Relaxed crystal structures

LiBa3Mg (Cmcm), relaxed in PBEsol:
{"group": "Cmcm", "cell": {"a": 6.043, "b": 23.996, "c": 6.043}, "sites": [["Li", "4c", 0, 0.1582, 0.25], ["Ba", "4c", 0, 0.5688, 0.25], ["Ba", "4c", 0, 0.7497, 0.25], ["Ba", "4c", 0, 0.9305, 0.25], ["Mg", "4c", 0, 0.3423, 0.25]]}

LiBa3Mg (Pmc21), relaxed in PBEsol:
{"group": "Pmc2_1", "cell": {"a": 4.851, "b": 9.663, "c": 9.66}, "sites": [["Ba", "2a", 0, 0.755, 0], ["Ba", "2b", 0.5, 0.4204, 0.1731], ["Ba", "2b", 0.5, 0.0752, 0.8281], ["Li", "2a", 0, 0.6351, 0.3853], ["Mg", "2a", 0, 0.8672, 0.6179]]}
